Relaxed structures from a DFT study of N on O's site in amorphous In-Zn oxide (In:Zn = 1:3)

They can include metastable forms and reference structures, such as a clean host or a free molecule. Learned potentials proposed many of the starting structures, and made any amorphous part.

A periodic cell (In18NO80Zn54, charge +1), relaxed in r2SCAN:
153
Lattice="12.3941 0 0 0 12.3941 0 0 0 12.3941" pbc="T T T"
Zn 8.148 9.908 0.031
Zn 9.21 0.827 0.359
O 10.037 9.236 0.429
Zn 10.447 7.362 0.496
Zn 1.327 8.279 0.494
O 8.431 2.707 0.647
Zn 1.514 11.963 0.808
Zn 8.814 4.592 0.878
O 0.688 4.652 0.877
O 8.258 11.639 0.938
O 0.611 1.418 1.073
O 4.789 11.265 1.127
O 12.211 11.036 1.211
O 5.572 1.575 1.299
Zn 6.485 12.149 1.317
O 6.727 4.949 1.379
O 7.08 9.004 1.409
In 6.51 7.071 1.564
O 12.159 7.613 1.558
O 3.305 4.503 1.692
O 10.09 5.773 1.659
Zn 3.957 0.727 1.974
Zn 6.954 2.885 1.969
In 1.553 3.056 2.039
Zn 3.04 6.606 1.984
O 2.489 8.679 2.047
In 11.348 9.476 2.221
Zn 11.905 0.239 2.35
O 10.124 0.95 2.278
Zn 3.681 10.176 2.325
In 12.237 5.69 2.537
O 2.555 11.826 2.466
Zn 10.52 2.694 2.822
Zn 4.902 4.718 2.844
O 4.855 6.758 2.812
Zn 8.07 9.169 2.982
Zn 8.914 12.02 3.024
O 7.015 0.069 3.247
O 2.834 1.934 3.215
O 12.193 3.533 3.217
O 8.884 3.604 3.315
O 7.889 7.163 3.345
O 9.718 10.168 3.336
O 1.69 6.229 3.474
O 5.9 3.129 3.675
In 9.201 5.63 3.669
Zn 1.687 8.243 3.786
O 4.664 9.864 4.02
O 12.287 8.971 4.112
O 0.005 0.05 4.228
Zn 2.066 0.3 4.215
Zn 6.13 11.043 4.217
O 11.141 5.744 4.414
Zn 4.802 7.875 4.405
Zn 6.557 1.46 4.522
Zn 3.965 2.832 4.486
O 7.47 9.688 4.83
O 4.267 4.722 4.919
Zn 0.314 10.612 5.037
Zn 8.821 3.153 5.192
Zn 12 3.989 5.206
Zn 7.718 7.369 5.319
Zn 11.481 7.503 5.268
O 2.988 8.055 5.266
O 9.224 12.234 5.288
In 2.407 5.753 5.443
In 9.52 10.05 5.484
Zn 6.108 4.303 5.623
O 8.01 5.28 5.648
O 2.108 11.171 5.566
O 10.594 2.671 5.728
Zn 3.574 9.935 5.701
O 6.124 12.365 5.749
O 3.567 1.453 5.787
O 9.622 7.919 5.83
In 11.128 0.555 5.948
O 7.237 2.584 6.02
O 1.371 3.966 5.958
O 5.943 7.642 6.051
O 0.633 6.972 6.277
O 11.293 10.719 6.442
Zn 6.488 9.484 6.619
Zn 7.861 12.053 6.593
O 0.548 0.956 6.984
In 2.107 2.299 7.006
In 4.698 0.303 7.221
O 4.897 10.454 7.18
O 3.182 6.238 7.374
Zn 1.96 7.95 7.382
O 8.263 9.79 7.424
Zn 1.698 11.502 7.448
Zn 5.071 6.654 7.511
O 5.995 4.887 7.675
Zn 7.427 1.929 7.845
Zn 10.374 2.868 7.763
In 8.106 5.169 7.782
Zn 12.03 6.416 7.846
Zn 9.325 8.125 7.839
N 11.382 4.517 8.082
O 10.413 0.973 8.153
O 2.423 9.628 8.168
O 2.934 0.379 8.366
O 5.587 1.82 8.444
Zn 11.276 10.14 8.363
O 7.537 12.306 8.432
O 10.186 5.441 8.45
O 11.12 8.178 8.516
O 2.945 3.293 8.641
O 8.56 3.276 8.63
Zn 12.221 0.646 8.835
Zn 4.312 9.506 8.752
O 0.402 11.211 8.944
In 2.228 5.288 8.994
O 8.162 6.974 8.958
In 4.973 3.723 9.135
O 1.165 7.079 9.082
O 5.189 7.8 9.109
Zn 8.201 10.522 9.257
Zn 12.132 3.516 9.639
O 10.08 10.664 9.825
Zn 9.726 0.215 9.865
Zn 6.487 0.616 9.973
O 0.638 1.808 10.102
Zn 9.515 6.178 10.195
Zn 12.143 7.793 10.208
Zn 6.892 7.929 10.159
In 1.759 10.214 10.171
In 2.717 1.267 10.286
O 3.928 5.327 10.331
O 1.046 4.646 10.594
O 3.748 9.534 10.716
O 7.309 9.692 10.699
O 4.826 0.455 10.839
O 8.204 1.054 10.773
In 8.61 3.072 10.837
O 6.168 3.4 10.851
In 4.128 7.411 10.963
O 10.82 3.27 11.197
O 11.051 6.556 11.245
O 8.408 5.107 11.358
O 0.412 9.199 11.391
O 2.278 11.851 11.436
O 10.745 0.218 11.614
Zn 6.421 5.074 11.748
Zn 11.063 10.634 11.737
Zn 4.266 11.183 11.699
Zn 11.973 1.683 11.83
O 3.194 2.634 11.788
Zn 11.835 4.868 11.821
O 6.023 6.973 11.799
Zn 5.081 2.156 11.956
In 2.616 4.66 12.037
O 2.682 6.853 12.37

A periodic cell (In18NO80Zn54, charge +1), relaxed in HSE06:
153
Lattice="12.3941 0 0 0 12.3941 0 0 0 12.3941" pbc="T T T"
Zn 8.139 9.897 0.045
Zn 9.198 0.825 0.355
O 10.046 9.242 0.437
Zn 10.471 7.371 0.489
Zn 1.337 8.271 0.493
O 8.437 2.72 0.652
Zn 1.504 11.961 0.805
Zn 8.8 4.612 0.866
O 0.696 4.658 0.885
O 8.242 11.639 0.938
O 0.617 1.426 1.073
O 4.789 11.26 1.126
O 12.206 11.036 1.22
O 5.56 1.583 1.296
Zn 6.473 12.159 1.334
O 6.74 4.96 1.365
O 7.098 8.969 1.42
O 10.096 5.776 1.65
In 6.499 7.06 1.564
O 12.163 7.621 1.569
O 3.296 4.485 1.684
Zn 3.949 0.737 1.979
Zn 6.936 2.901 1.959
In 1.536 3.06 2.047
Zn 3.039 6.601 1.98
O 2.497 8.675 2.045
In 11.348 9.482 2.22
Zn 11.895 0.247 2.345
O 10.117 0.95 2.277
Zn 3.685 10.179 2.333
In 12.242 5.696 2.532
O 2.557 11.831 2.458
Zn 10.487 2.703 2.806
O 4.857 6.754 2.808
Zn 4.873 4.72 2.869
Zn 8.076 9.139 3.001
Zn 8.909 12.009 3.008
O 2.81 1.938 3.22
O 12.175 3.538 3.196
O 7.013 0.071 3.259
O 8.88 3.631 3.327
O 9.719 10.158 3.337
O 7.883 7.138 3.358
O 1.69 6.221 3.474
In 9.218 5.641 3.646
O 5.885 3.125 3.68
Zn 1.686 8.234 3.779
O 4.666 9.869 4.029
O 12.291 8.982 4.1
O 12.381 0.055 4.23
Zn 2.035 0.29 4.197
Zn 6.136 11.048 4.243
O 11.141 5.757 4.39
Zn 4.796 7.878 4.407
Zn 6.57 1.46 4.537
Zn 3.95 2.828 4.489
O 7.473 9.692 4.834
O 4.257 4.723 4.922
Zn 0.3 10.62 5.04
Zn 8.822 3.206 5.21
Zn 12 3.974 5.182
Zn 7.727 7.343 5.328
Zn 11.484 7.512 5.252
O 2.986 8.055 5.265
O 9.23 12.222 5.313
In 2.398 5.752 5.445
In 9.517 10.054 5.48
Zn 6.102 4.291 5.638
O 2.1 11.172 5.564
O 10.591 2.669 5.727
O 8.026 5.272 5.678
Zn 3.569 9.939 5.7
O 3.577 1.475 5.814
O 9.624 7.933 5.824
O 6.126 12.37 5.773
O 1.373 3.961 5.929
In 11.123 0.556 5.958
O 7.243 2.588 6.022
O 5.949 7.63 6.05
O 0.629 6.967 6.265
O 11.285 10.72 6.441
Zn 6.482 9.467 6.618
Zn 7.858 12.023 6.613
O 0.557 0.971 6.97
In 2.104 2.315 6.998
In 4.694 0.315 7.225
O 4.896 10.458 7.185
O 3.175 6.233 7.367
Zn 1.957 7.937 7.379
O 8.258 9.794 7.422
Zn 5.067 6.644 7.514
Zn 1.714 11.507 7.451
O 5.991 4.876 7.691
Zn 7.422 1.938 7.848
Zn 10.373 2.874 7.753
In 8.096 5.16 7.801
Zn 12.04 6.4 7.836
Zn 9.33 8.12 7.831
N 11.358 4.527 8.107
O 10.442 0.986 8.159
O 2.419 9.618 8.174
O 2.944 0.383 8.376
O 5.585 1.814 8.447
O 10.182 5.42 8.45
Zn 11.283 10.145 8.364
O 11.122 8.18 8.51
O 7.573 12.325 8.452
O 2.948 3.325 8.605
O 8.559 3.279 8.637
Zn 12.249 0.646 8.823
Zn 4.304 9.499 8.751
O 8.164 6.965 8.945
O 0.417 11.208 8.943
In 2.247 5.297 9.005
In 4.962 3.711 9.136
O 1.16 7.057 9.067
O 5.179 7.794 9.114
Zn 8.214 10.515 9.261
Zn 12.143 3.527 9.654
O 10.086 10.681 9.823
Zn 9.72 0.23 9.858
Zn 6.495 0.625 9.974
O 0.653 1.809 10.097
Zn 9.529 6.165 10.183
Zn 12.146 7.791 10.195
Zn 6.888 7.92 10.152
In 1.763 10.209 10.168
In 2.716 1.242 10.293
O 3.927 5.33 10.334
O 1.063 4.653 10.598
O 3.74 9.52 10.719
O 7.327 9.673 10.697
O 4.83 0.443 10.838
O 8.208 1.079 10.782
In 8.63 3.077 10.843
O 6.151 3.403 10.84
In 4.134 7.407 10.969
O 10.828 3.28 11.205
O 11.054 6.559 11.241
O 8.409 5.1 11.34
O 0.436 9.187 11.379
O 2.278 11.839 11.432
O 10.741 0.229 11.614
O 3.199 2.641 11.744
Zn 6.425 5.071 11.738
Zn 11.045 10.647 11.738
Zn 4.268 11.173 11.7
Zn 11.979 1.683 11.82
Zn 11.85 4.878 11.823
O 6.014 6.97 11.802
Zn 5.076 2.149 11.944
In 2.62 4.653 12.037
O 2.696 6.841 12.367

A periodic cell (In18NO80Zn54, net moment 1 μB), relaxed in r2SCAN:
153
Lattice="12.3941 0 0 0 12.3941 0 0 0 12.3941" pbc="T T T"
Zn 8.101 9.898 0.009
Zn 9.254 0.677 0.299
Zn 10.531 7.427 0.327
O 10.032 9.273 0.365
Zn 1.355 8.352 0.453
O 8.721 2.831 0.72
Zn 8.823 4.831 0.686
O 0.697 4.677 0.812
Zn 1.555 11.94 0.903
O 8.203 11.604 0.951
O 0.608 1.39 1.122
O 6.875 5.024 1.202
O 4.79 11.391 1.181
O 12.26 11.063 1.348
O 5.669 1.716 1.383
O 7.054 8.991 1.395
Zn 6.493 12.265 1.36
In 6.434 7.073 1.484
O 12.165 7.695 1.489
O 10.108 5.887 1.594
O 3.248 4.51 1.716
Zn 3.036 6.647 1.944
Zn 3.986 0.856 2.041
In 1.492 3.07 2.022
Zn 7.08 3.094 1.996
O 2.522 8.768 1.988
O 10.108 0.881 2.205
In 11.287 9.506 2.213
Zn 10.251 2.774 2.287
In 12.21 5.754 2.429
Zn 3.687 10.274 2.366
Zn 11.91 0.278 2.466
O 2.594 11.922 2.576
O 4.839 6.711 2.787
O 11.969 3.532 2.95
Zn 4.729 4.647 2.962
Zn 7.995 9.182 3.006
Zn 8.894 12.034 3.048
O 2.819 2.025 3.235
O 7.011 0.111 3.304
O 8.871 3.641 3.347
O 7.854 7.182 3.341
O 1.629 6.321 3.392
O 9.669 10.175 3.359
In 9.201 5.668 3.606
O 6.014 3.332 3.683
Zn 1.679 8.344 3.691
O 4.638 9.866 4.046
O 12.28 9.005 4.121
Zn 6.045 11.113 4.248
Zn 2.07 0.37 4.338
O 11.16 5.789 4.344
O 12.366 0.158 4.352
Zn 6.449 1.593 4.448
Zn 4.8 7.883 4.351
Zn 3.402 3.042 4.751
O 7.429 9.791 4.839
Zn 11.968 3.906 4.878
O 4.204 4.774 4.955
Zn 0.258 10.673 5.052
Zn 8.92 3.174 5.204
O 2.959 8.02 5.178
Zn 7.729 7.328 5.323
Zn 11.511 7.53 5.259
O 1.471 3.882 5.381
In 2.331 5.878 5.374
O 9.215 12.298 5.361
Zn 6.137 4.298 5.521
In 9.465 10.097 5.531
O 7.995 5.295 5.623
O 2.085 11.142 5.563
O 5.927 0.135 5.704
O 9.642 7.937 5.805
Zn 3.517 9.867 5.765
O 10.68 2.839 5.924
O 3.205 1.522 5.952
O 7.329 2.553 5.993
O 5.929 7.614 5.997
In 11.088 0.634 6.105
O 0.573 6.899 6.417
O 11.255 10.722 6.483
Zn 7.682 12.205 6.486
Zn 6.486 9.438 6.61
O 0.568 0.879 7.098
In 1.716 2.596 7.1
O 4.931 10.466 7.12
In 4.511 0.369 7.216
O 3.113 6.157 7.333
Zn 5.006 6.618 7.433
O 8.265 9.674 7.422
Zn 1.69 11.507 7.445
O 5.938 4.846 7.619
Zn 1.884 7.849 7.589
Zn 11.832 6.006 7.684
Zn 7.441 1.958 7.829
In 8.028 5.183 7.759
Zn 9.405 8.063 7.817
Zn 10.402 3.201 7.912
N 0.358 4.157 8.056
O 10.152 5.228 8.149
O 2.429 9.597 8.058
O 10.496 1.225 8.276
Zn 11.325 9.987 8.348
O 5.609 1.75 8.432
O 7.68 12.324 8.403
O 11.253 7.98 8.524
O 3.051 12.35 8.636
O 3.007 3.09 8.722
O 8.477 3.303 8.691
Zn 4.321 9.568 8.701
Zn 12.215 0.543 8.939
O 8.164 6.985 8.924
O 0.385 11.116 8.949
In 2.213 5.183 8.962
O 5.141 7.793 9.004
In 5.001 3.658 9.126
Zn 8.199 10.452 9.2
O 1.812 7.241 9.546
Zn 12.318 3.268 9.722
O 10.082 10.629 9.718
Zn 9.679 0.196 9.776
Zn 6.53 0.56 9.93
Zn 9.652 6.109 9.954
Zn 6.809 7.917 10.113
In 1.847 10.271 10.145
O 0.743 1.588 10.241
Zn 0.008 7.671 10.16
In 2.837 1.21 10.334
O 3.942 5.227 10.302
O 1.057 4.598 10.61
In 3.899 7.383 10.745
O 3.811 9.58 10.662
O 7.295 9.678 10.662
O 8.224 1.028 10.842
O 4.937 0.473 10.931
In 8.636 3.048 10.851
O 6.225 3.393 10.854
O 10.888 3.182 11.102
O 11.12 6.51 11.123
O 8.469 5.132 11.171
O 0.418 9.24 11.336
O 10.769 0.105 11.534
O 2.344 11.812 11.547
Zn 6.429 5.155 11.583
Zn 11.104 10.538 11.589
O 5.884 6.993 11.705
Zn 4.319 11.171 11.741
Zn 11.82 4.809 11.774
Zn 12 1.527 11.88
O 3.235 2.608 11.865
Zn 5.147 2.187 12.009
In 2.664 4.649 12.042
O 2.675 6.843 12.381

A periodic cell (In18NO80Zn54, net moment 1 μB), relaxed in HSE06:
153
Lattice="12.3941 0 0 0 12.3941 0 0 0 12.3941" pbc="T T T"
Zn 8.098 9.889 0.021
Zn 9.249 0.673 0.292
Zn 10.55 7.433 0.328
O 10.048 9.28 0.366
Zn 1.358 8.346 0.457
O 8.72 2.845 0.724
Zn 8.815 4.836 0.683
O 0.695 4.684 0.811
O 8.187 11.609 0.947
Zn 1.561 11.943 0.917
O 0.615 1.397 1.123
O 6.874 5.033 1.196
O 4.798 11.356 1.168
O 5.652 1.716 1.378
O 7.086 8.95 1.401
O 12.286 11.069 1.404
Zn 6.471 12.261 1.372
In 6.418 7.065 1.474
O 12.165 7.699 1.503
O 10.114 5.886 1.584
O 3.245 4.501 1.693
Zn 3.033 6.638 1.936
In 1.479 3.081 2.011
Zn 7.067 3.103 1.993
O 2.526 8.766 1.988
Zn 3.983 0.884 2.058
O 10.103 0.883 2.201
In 11.295 9.515 2.209
Zn 10.236 2.774 2.293
In 12.215 5.756 2.423
Zn 3.695 10.274 2.371
Zn 11.906 0.293 2.475
O 2.627 11.943 2.581
O 4.839 6.71 2.776
O 11.972 3.541 2.944
Zn 4.713 4.644 2.966
Zn 8.009 9.142 3.024
Zn 8.881 12.008 2.997
O 2.79 2.05 3.234
O 7.009 0.109 3.308
O 8.875 3.664 3.354
O 1.628 6.305 3.393
O 7.856 7.153 3.353
O 9.674 10.165 3.353
In 9.222 5.674 3.582
O 6.007 3.324 3.683
Zn 1.676 8.331 3.684
O 12.283 9.012 4.111
O 4.647 9.865 4.05
Zn 2.062 0.372 4.341
O 11.161 5.8 4.323
Zn 6.055 11.113 4.274
O 12.362 0.173 4.364
Zn 4.795 7.877 4.352
Zn 6.479 1.587 4.465
Zn 3.367 3.05 4.76
O 7.437 9.79 4.838
Zn 11.973 3.901 4.869
O 4.193 4.774 4.949
Zn 0.252 10.683 5.047
Zn 8.918 3.222 5.22
Zn 11.513 7.54 5.246
O 2.958 8.014 5.174
Zn 7.739 7.299 5.329
O 1.465 3.889 5.42
In 2.325 5.881 5.378
O 9.227 12.287 5.398
Zn 6.136 4.289 5.52
In 9.465 10.102 5.523
O 8.003 5.281 5.65
O 2.079 11.14 5.567
O 5.946 0.132 5.732
Zn 3.517 9.873 5.749
O 9.642 7.95 5.802
O 10.68 2.842 5.922
O 3.211 1.524 5.958
O 7.333 2.558 5.997
O 5.937 7.6 5.994
In 11.088 0.64 6.111
O 0.566 6.899 6.411
O 11.253 10.72 6.473
Zn 7.695 12.178 6.52
Zn 6.48 9.422 6.6
O 0.568 0.891 7.093
In 1.727 2.587 7.112
O 4.927 10.459 7.118
In 4.519 0.383 7.214
O 3.108 6.157 7.326
Zn 5.005 6.609 7.436
O 8.259 9.689 7.414
Zn 1.703 11.506 7.452
O 5.939 4.84 7.637
Zn 1.881 7.844 7.588
Zn 11.825 6.021 7.69
Zn 7.433 1.977 7.833
In 8.021 5.178 7.775
Zn 9.394 8.064 7.808
Zn 10.406 3.214 7.906
N 0.349 4.153 8.063
O 10.14 5.238 8.146
O 2.415 9.594 8.075
O 10.517 1.238 8.284
Zn 11.329 9.999 8.335
O 5.604 1.755 8.435
O 7.695 12.345 8.43
O 11.241 7.995 8.524
O 3.061 12.378 8.624
O 3.012 3.121 8.695
O 8.482 3.311 8.7
Zn 4.303 9.557 8.693
Zn 12.229 0.537 8.931
O 8.156 6.982 8.915
In 2.22 5.185 8.953
O 5.129 7.788 9.008
O 0.395 11.111 8.955
In 4.991 3.658 9.128
Zn 8.2 10.451 9.199
O 1.797 7.225 9.532
Zn 12.354 3.238 9.745
O 10.081 10.648 9.701
Zn 9.666 0.216 9.765
Zn 6.531 0.59 9.941
Zn 9.65 6.108 9.946
Zn 6.796 7.916 10.114
O 0.763 1.561 10.247
Zn 0.001 7.674 10.153
In 1.84 10.259 10.152
In 2.844 1.179 10.348
O 3.932 5.231 10.3
O 1.066 4.602 10.594
In 3.896 7.375 10.743
O 3.792 9.562 10.66
O 7.313 9.665 10.663
O 6.207 3.396 10.843
O 4.932 0.464 10.932
O 8.228 1.058 10.851
In 8.663 3.059 10.853
O 10.896 3.183 11.103
O 11.114 6.514 11.119
O 8.469 5.125 11.166
O 0.42 9.236 11.333
O 10.764 0.098 11.533
Zn 11.073 10.526 11.545
O 2.342 11.795 11.548
Zn 6.433 5.149 11.581
O 5.872 6.987 11.705
Zn 4.317 11.155 11.737
O 3.231 2.616 11.826
Zn 11.832 4.815 11.758
Zn 12.007 1.505 11.877
Zn 5.136 2.188 12.001
In 2.658 4.649 12.028
O 2.676 6.838 12.371

A periodic cell (In18NO80Zn54, charge -1), relaxed in r2SCAN:
153
Lattice="12.3941 0 0 0 12.3941 0 0 0 12.3941" pbc="T T T"
Zn 8.101 9.903 0
Zn 9.246 0.691 0.303
Zn 10.537 7.432 0.331
O 10.031 9.28 0.37
Zn 1.355 8.341 0.451
O 8.735 2.831 0.713
Zn 8.842 4.833 0.678
O 0.697 4.705 0.882
O 8.202 11.608 0.942
Zn 1.555 11.952 0.909
O 0.614 1.4 1.142
O 6.887 5.024 1.185
O 4.788 11.394 1.176
O 5.689 1.717 1.372
O 7.063 8.984 1.389
O 12.258 11.073 1.355
Zn 6.493 12.261 1.36
In 6.429 7.069 1.465
O 12.16 7.705 1.502
O 10.094 5.905 1.617
O 3.26 4.517 1.732
Zn 3.985 0.875 2.019
Zn 7.089 3.103 1.989
Zn 3.031 6.65 1.95
O 2.512 8.779 1.994
In 1.474 3.09 2.061
O 10.098 0.88 2.221
In 11.285 9.515 2.22
Zn 10.241 2.776 2.286
Zn 3.68 10.281 2.362
Zn 11.907 0.29 2.473
In 12.194 5.769 2.462
O 2.601 11.932 2.58
O 4.843 6.715 2.783
O 11.941 3.52 2.97
Zn 4.737 4.653 2.972
Zn 7.992 9.169 3.011
Zn 8.891 12.034 3.071
O 2.837 2.032 3.224
O 7.002 0.102 3.306
O 8.845 3.64 3.335
O 7.836 7.176 3.348
O 1.629 6.338 3.399
O 9.66 10.169 3.369
In 9.188 5.663 3.626
O 6.016 3.332 3.677
Zn 1.68 8.353 3.703
O 4.632 9.86 4.039
O 12.277 9.01 4.13
Zn 2.078 0.371 4.348
Zn 6.035 11.104 4.251
O 12.37 0.157 4.352
Zn 6.417 1.591 4.433
O 11.15 5.786 4.371
Zn 4.808 7.881 4.351
Zn 3.397 3.05 4.754
O 7.412 9.78 4.844
Zn 11.974 3.881 4.896
O 4.224 4.779 4.963
Zn 0.254 10.68 5.061
Zn 8.904 3.133 5.186
O 2.971 8.014 5.182
O 1.502 3.884 5.297
Zn 7.715 7.325 5.333
Zn 11.497 7.544 5.276
O 9.194 12.291 5.348
In 2.341 5.881 5.374
Zn 6.143 4.293 5.529
O 7.988 5.289 5.619
In 9.441 10.094 5.55
O 2.088 11.129 5.563
O 5.886 0.139 5.688
O 9.628 7.936 5.799
Zn 3.52 9.857 5.772
O 3.177 1.524 5.949
O 10.657 2.8 5.873
O 7.317 2.528 5.991
O 5.915 7.605 6.008
In 11.075 0.621 6.114
O 0.572 6.907 6.406
O 11.239 10.735 6.479
Zn 7.651 12.251 6.462
Zn 6.485 9.426 6.633
O 0.576 0.838 7.081
In 1.651 2.614 7.07
O 4.927 10.461 7.119
In 4.497 0.395 7.22
O 3.082 6.111 7.354
Zn 4.976 6.595 7.438
O 8.266 9.649 7.433
Zn 11.89 5.805 7.532
Zn 1.692 11.498 7.452
O 5.95 4.842 7.62
Zn 1.857 7.822 7.625
In 8.044 5.184 7.763
Zn 9.431 8.03 7.827
Zn 7.481 1.987 7.851
Zn 10.574 3.247 7.876
N 0.25 4.024 7.983
O 10.139 5.345 8.12
O 2.409 9.579 8.066
O 10.506 1.21 8.258
O 5.628 1.767 8.416
Zn 11.313 10.032 8.365
O 7.674 12.324 8.378
O 11.246 8.079 8.541
O 2.996 3.047 8.708
O 8.575 3.312 8.662
Zn 4.304 9.574 8.7
O 3.07 12.318 8.652
Zn 12.233 0.577 8.934
O 8.139 6.992 8.936
In 2.11 5.111 8.964
O 5.122 7.792 8.991
O 0.387 11.138 8.969
In 4.975 3.666 9.117
Zn 8.201 10.461 9.195
O 1.791 7.205 9.556
Zn 12.373 3.273 9.749
O 10.066 10.663 9.744
Zn 9.704 0.218 9.779
Zn 6.544 0.562 9.908
Zn 9.675 6.133 9.937
Zn 12.376 7.691 10.126
Zn 6.792 7.926 10.105
In 1.841 10.28 10.158
In 2.849 1.213 10.332
O 0.759 1.567 10.277
O 3.922 5.213 10.278
O 1.113 4.573 10.709
In 3.868 7.356 10.712
O 3.802 9.571 10.66
O 7.281 9.69 10.657
O 8.235 1.05 10.822
In 8.7 3.061 10.825
O 6.244 3.401 10.821
O 4.962 0.459 10.92
O 10.92 3.193 11.143
O 11.129 6.517 11.132
O 8.495 5.137 11.164
O 0.416 9.242 11.344
O 10.769 0.122 11.559
Zn 6.455 5.156 11.558
Zn 11.102 10.553 11.6
O 2.36 11.812 11.562
O 5.876 6.984 11.691
Zn 4.329 11.163 11.731
Zn 11.871 4.83 11.791
Zn 12.002 1.547 11.9
O 3.283 2.592 11.871
Zn 5.195 2.18 11.984
In 2.702 4.637 12.064
O 2.691 6.851 12.392

A periodic cell (In18NO80Zn54, charge -1), relaxed in HSE06:
153
Lattice="12.3941 0 0 0 12.3941 0 0 0 12.3941" pbc="T T T"
Zn 8.1 9.895 0.01
Zn 9.244 0.683 0.3
Zn 10.556 7.441 0.33
O 10.05 9.291 0.368
Zn 1.358 8.34 0.454
O 8.738 2.845 0.717
Zn 8.835 4.839 0.674
O 0.696 4.718 0.889
O 8.186 11.611 0.941
Zn 1.568 11.959 0.923
O 0.62 1.407 1.141
O 6.887 5.033 1.179
O 4.806 11.34 1.154
O 5.673 1.715 1.37
O 7.104 8.936 1.392
O 12.297 11.077 1.422
Zn 6.47 12.252 1.373
In 6.411 7.06 1.451
O 12.16 7.713 1.515
O 10.1 5.907 1.605
O 3.262 4.512 1.71
Zn 3.029 6.646 1.943
Zn 3.985 0.916 2.041
In 1.459 3.101 2.045
Zn 7.08 3.113 1.989
O 2.515 8.779 1.995
O 10.091 0.878 2.22
In 11.292 9.526 2.217
Zn 10.225 2.773 2.293
Zn 3.693 10.281 2.363
Zn 11.903 0.305 2.48
In 12.199 5.776 2.459
O 2.648 11.962 2.583
O 4.844 6.717 2.771
O 11.94 3.527 2.959
Zn 4.723 4.654 2.978
Zn 8.006 9.127 3.029
Zn 8.877 12.01 3.034
O 2.803 2.065 3.223
O 6.996 0.098 3.311
O 8.847 3.661 3.341
O 1.629 6.327 3.401
O 7.837 7.145 3.364
O 9.664 10.156 3.363
In 9.207 5.668 3.599
O 6.009 3.325 3.678
Zn 1.677 8.343 3.696
O 4.637 9.857 4.043
O 12.279 9.015 4.123
O 11.148 5.799 4.349
Zn 6.04 11.103 4.279
O 12.367 0.173 4.362
Zn 2.069 0.376 4.351
Zn 6.445 1.586 4.449
Zn 4.804 7.876 4.353
Zn 3.359 3.062 4.764
O 7.418 9.779 4.841
Zn 11.975 3.871 4.88
O 4.216 4.781 4.959
Zn 0.246 10.69 5.054
Zn 8.9 3.189 5.205
O 2.968 8.007 5.181
O 1.493 3.897 5.328
Zn 7.727 7.292 5.341
Zn 11.498 7.553 5.269
In 2.335 5.886 5.379
O 9.199 12.278 5.377
Zn 6.141 4.285 5.532
In 9.439 10.097 5.543
O 8.002 5.269 5.645
O 2.081 11.127 5.564
O 5.897 0.138 5.714
O 9.627 7.947 5.798
Zn 3.518 9.862 5.757
O 10.658 2.798 5.868
O 3.174 1.532 5.957
O 7.322 2.53 5.995
O 5.923 7.586 6.004
In 11.071 0.623 6.117
O 0.561 6.9 6.406
O 11.233 10.737 6.467
Zn 7.659 12.229 6.492
Zn 6.478 9.407 6.622
O 0.575 0.845 7.072
In 1.644 2.613 7.081
O 4.923 10.45 7.114
In 4.497 0.418 7.217
O 3.073 6.106 7.351
Zn 4.973 6.585 7.441
O 8.258 9.662 7.423
Zn 11.896 5.78 7.528
Zn 1.702 11.499 7.456
O 5.953 4.835 7.637
Zn 1.852 7.813 7.628
In 8.041 5.177 7.779
Zn 9.424 8.031 7.82
Zn 7.474 2.008 7.857
Zn 10.59 3.249 7.869
N 0.255 4.01 8.001
O 10.136 5.347 8.115
O 2.39 9.575 8.08
O 10.523 1.219 8.262
O 5.623 1.776 8.417
Zn 11.315 10.049 8.351
O 7.685 12.346 8.403
O 11.229 8.104 8.549
O 3.081 12.34 8.64
O 2.997 3.067 8.69
O 8.58 3.32 8.674
Zn 4.283 9.564 8.69
Zn 12.248 0.575 8.922
O 8.135 6.984 8.928
In 2.109 5.107 8.962
O 5.109 7.787 8.994
O 0.395 11.138 8.974
In 4.962 3.668 9.118
Zn 8.199 10.459 9.191
O 1.776 7.185 9.546
O 10.062 10.685 9.726
Zn 9.689 0.237 9.768
Zn 0.02 3.262 9.775
Zn 6.545 0.596 9.919
Zn 9.678 6.13 9.929
Zn 12.368 7.695 10.116
Zn 6.781 7.92 10.104
In 1.833 10.274 10.163
In 2.855 1.191 10.34
O 0.776 1.549 10.277
O 3.912 5.218 10.273
O 1.128 4.582 10.717
In 3.861 7.35 10.706
O 3.78 9.555 10.654
O 7.301 9.672 10.655
O 8.241 1.081 10.832
In 8.736 3.069 10.829
O 6.218 3.403 10.811
O 4.956 0.454 10.917
O 10.932 3.196 11.146
O 11.125 6.52 11.13
O 8.498 5.127 11.156
O 0.418 9.241 11.339
Zn 11.072 10.541 11.549
O 10.767 0.115 11.56
Zn 6.462 5.148 11.553
O 2.358 11.801 11.56
O 5.864 6.974 11.688
Zn 4.326 11.15 11.721
O 3.277 2.597 11.842
Zn 11.882 4.84 11.787
Zn 12.011 1.526 11.891
Zn 5.182 2.179 11.978
In 2.711 4.64 12.055
O 2.696 6.85 12.382
